Relaxed surfaces of Fe7Al (I4/mmm)

Miller indices refer to the conventional cell with roughly a = 4.1 Å, c = 11.5 Å. A slab's termination, or an adsorbate's site, needn't be the most stable one. Unless it was free, the lattice is the bulk crystal's, which may come from another functional.

A (100) slab with O added as an adsorbate (Al10Fe70O, net moment 182.6 μB), relaxed in r2SCAN with the first 48 atoms held:
81
Lattice="8.1343 0 0 0 11.4726 0 0 0 22.2743" pbc="T T F"
Al 0 5.736 5.726
Al 4.067 5.736 5.726
Fe 2.034 1.477 5.789
Fe 6.101 1.477 5.789
Fe 0 2.908 5.833
Fe 4.067 2.908 5.833
Fe 0 8.565 5.833
Fe 4.067 8.565 5.833
Fe 2.034 9.996 5.789
Fe 6.101 9.996 5.789
Fe 0 0 5.938
Fe 4.067 0 5.938
Fe 2.034 4.264 5.879
Fe 6.101 4.264 5.879
Fe 2.034 7.209 5.879
Fe 6.101 7.209 5.879
Fe 0 1.477 7.847
Fe 4.067 1.477 7.847
Fe 2.034 2.841 7.835
Fe 6.101 2.841 7.835
Fe 0 4.272 7.841
Fe 4.067 4.272 7.841
Fe 0 7.2 7.841
Fe 4.067 7.2 7.841
Fe 2.034 8.631 7.835
Fe 6.101 8.631 7.835
Fe 0 9.995 7.847
Fe 4.067 9.995 7.847
Al 2.034 0 7.854
Al 6.101 0 7.854
Fe 2.034 5.736 7.859
Fe 6.101 5.736 7.859
Fe 0 0 9.887
Fe 4.067 0 9.887
Fe 2.034 1.48 9.887
Fe 6.101 1.48 9.887
Fe 0 2.898 9.887
Fe 4.067 2.898 9.887
Fe 2.034 4.259 9.887
Fe 6.101 4.259 9.887
Al 0 5.736 9.887
Al 4.067 5.736 9.887
Fe 2.034 7.213 9.887
Fe 6.101 7.213 9.887
Fe 0 8.574 9.887
Fe 4.067 8.574 9.887
Fe 2.034 9.993 9.887
Fe 6.101 9.993 9.887
Al 2.032 0.011 11.936
Al 6.102 0.011 11.936
Fe 0 1.473 11.869
Fe 4.067 1.48 11.95
Fe 2.029 2.83 11.949
Fe 6.105 2.83 11.949
Fe 0 4.283 11.913
Fe 2.03 5.742 11.9
Fe 6.105 5.742 11.9
Fe 0 7.198 11.926
Fe 4.067 7.195 11.932
Fe 2.036 8.629 11.932
Fe 6.098 8.629 11.932
Fe 0 9.986 11.9
Fe 4.067 10 11.933
Fe 4.067 4.277 11.961
Fe 0 11.415 13.834
Fe 4.067 0.018 13.863
Fe 0 3.01 13.941
Fe 2.081 4.281 13.857
Fe 6.053 4.281 13.857
Fe 2.022 7.205 13.892
Fe 6.113 7.205 13.892
Fe 4.067 8.549 13.938
Fe 0 8.565 13.913
Fe 4.067 2.818 14.001
Al 0 5.715 14.039
Fe 2.051 9.984 13.966
Fe 6.083 9.984 13.966
Fe 1.986 1.456 14.094
Fe 6.148 1.456 14.094
Al 4.067 5.78 14.088
O 0 1.438 14.949

A (100) slab with O added as an adsorbate (Al10Fe70O, net moment 183 μB), relaxed in r2SCAN with the first 48 atoms held:
81
Lattice="8.1343 0 0 0 11.4726 0 0 0 22.2743" pbc="T T F"
Al 0 5.736 5.726
Al 4.067 5.736 5.726
Fe 2.034 1.477 5.789
Fe 6.101 1.477 5.789
Fe 0 2.908 5.833
Fe 4.067 2.908 5.833
Fe 0 8.565 5.833
Fe 4.067 8.565 5.833
Fe 2.034 9.996 5.789
Fe 6.101 9.996 5.789
Fe 0 0 5.938
Fe 4.067 0 5.938
Fe 2.034 4.264 5.879
Fe 6.101 4.264 5.879
Fe 2.034 7.209 5.879
Fe 6.101 7.209 5.879
Fe 0 1.477 7.847
Fe 4.067 1.477 7.847
Fe 2.034 2.841 7.835
Fe 6.101 2.841 7.835
Fe 0 4.272 7.841
Fe 4.067 4.272 7.841
Fe 0 7.2 7.841
Fe 4.067 7.2 7.841
Fe 2.034 8.631 7.835
Fe 6.101 8.631 7.835
Fe 0 9.995 7.847
Fe 4.067 9.995 7.847
Al 2.034 0 7.854
Al 6.101 0 7.854
Fe 2.034 5.736 7.859
Fe 6.101 5.736 7.859
Fe 0 0 9.887
Fe 4.067 0 9.887
Fe 2.034 1.48 9.887
Fe 6.101 1.48 9.887
Fe 0 2.898 9.887
Fe 4.067 2.898 9.887
Fe 2.034 4.259 9.887
Fe 6.101 4.259 9.887
Al 0 5.736 9.887
Al 4.067 5.736 9.887
Fe 2.034 7.213 9.887
Fe 6.101 7.213 9.887
Fe 0 8.574 9.887
Fe 4.067 8.574 9.887
Fe 2.034 9.993 9.887
Fe 6.101 9.993 9.887
Al 2.045 0 11.892
Al 6.089 0 11.93
Fe 4.064 1.487 11.923
Fe 8.128 1.465 11.949
Fe 2.031 2.836 11.94
Fe 6.093 2.842 11.93
Fe 4.056 4.28 11.931
Fe 8.132 4.279 11.933
Fe 2.026 5.736 11.91
Fe 6.094 5.736 11.898
Fe 4.056 7.193 11.931
Fe 8.132 7.194 11.933
Fe 2.031 8.637 11.94
Fe 6.093 8.631 11.93
Fe 4.064 9.986 11.923
Fe 8.128 10.007 11.949
Fe 4.086 0 13.816
Fe 4.052 2.939 13.946
Fe 8.095 2.929 13.92
Fe 2.016 4.266 13.892
Fe 6.085 4.293 13.876
Fe 2.016 7.206 13.892
Fe 6.085 7.179 13.876
Fe 4.052 8.534 13.946
Fe 8.095 8.543 13.92
Fe 8.035 0 13.989
Fe 2.026 1.506 14.024
Fe 6.048 1.496 13.979
Fe 2.026 9.967 14.024
Fe 6.048 9.976 13.979
Al 4.042 5.736 14.063
Al 8.127 5.736 14.078
O 1.484 0 15.046

A (100) slab with O added as an adsorbate (Al10Fe70O, net moment 183 μB), relaxed in r2SCAN with the first 48 atoms held:
81
Lattice="8.1343 0 0 0 11.4726 0 0 0 22.2743" pbc="T T F"
Al 0 5.736 5.726
Al 4.067 5.736 5.726
Fe 2.034 1.477 5.789
Fe 6.101 1.477 5.789
Fe 0 2.908 5.833
Fe 4.067 2.908 5.833
Fe 0 8.565 5.833
Fe 4.067 8.565 5.833
Fe 2.034 9.996 5.789
Fe 6.101 9.996 5.789
Fe 0 0 5.938
Fe 4.067 0 5.938
Fe 2.034 4.264 5.879
Fe 6.101 4.264 5.879
Fe 2.034 7.209 5.879
Fe 6.101 7.209 5.879
Fe 0 1.477 7.847
Fe 4.067 1.477 7.847
Fe 2.034 2.841 7.835
Fe 6.101 2.841 7.835
Fe 0 4.272 7.841
Fe 4.067 4.272 7.841
Fe 0 7.2 7.841
Fe 4.067 7.2 7.841
Fe 2.034 8.631 7.835
Fe 6.101 8.631 7.835
Fe 0 9.995 7.847
Fe 4.067 9.995 7.847
Al 2.034 0 7.854
Al 6.101 0 7.854
Fe 2.034 5.736 7.859
Fe 6.101 5.736 7.859
Fe 0 0 9.887
Fe 4.067 0 9.887
Fe 2.034 1.48 9.887
Fe 6.101 1.48 9.887
Fe 0 2.898 9.887
Fe 4.067 2.898 9.887
Fe 2.034 4.259 9.887
Fe 6.101 4.259 9.887
Al 0 5.736 9.887
Al 4.067 5.736 9.887
Fe 2.034 7.213 9.887
Fe 6.101 7.213 9.887
Fe 0 8.574 9.887
Fe 4.067 8.574 9.887
Fe 2.034 9.993 9.887
Fe 6.101 9.993 9.887
Al 2.028 0.009 11.931
Fe 4.064 1.475 11.926
Fe 8.127 1.482 11.926
Fe 2.023 2.846 11.944
Fe 6.104 2.84 11.943
Fe 4.061 4.273 11.926
Fe 8.129 4.259 11.941
Fe 2.021 5.732 11.941
Fe 6.098 5.74 11.906
Fe 4.058 7.199 11.921
Fe 8.131 7.211 11.914
Fe 2.025 8.633 11.943
Fe 6.092 8.629 11.93
Fe 4.057 9.992 11.914
Fe 8.129 10.002 11.923
Al 6.093 11.467 11.913
Fe 8.087 0.001 13.82
Fe 4.057 11.439 13.832
Fe 4.056 2.924 13.906
Fe 6.067 4.274 13.889
Fe 2.007 7.21 13.904
Fe 6.08 7.223 13.893
Fe 4.045 8.555 13.922
Fe 8.122 8.572 13.937
Fe 2.043 1.414 14.039
Fe 6.036 1.45 13.976
Fe 8.028 2.861 14.046
Fe 1.999 4.282 13.987
Al 4.042 5.751 14.03
Al 8.095 5.769 13.982
Fe 2.021 10.003 13.994
Fe 6.083 9.973 13.97
O 1.486 2.861 15.105
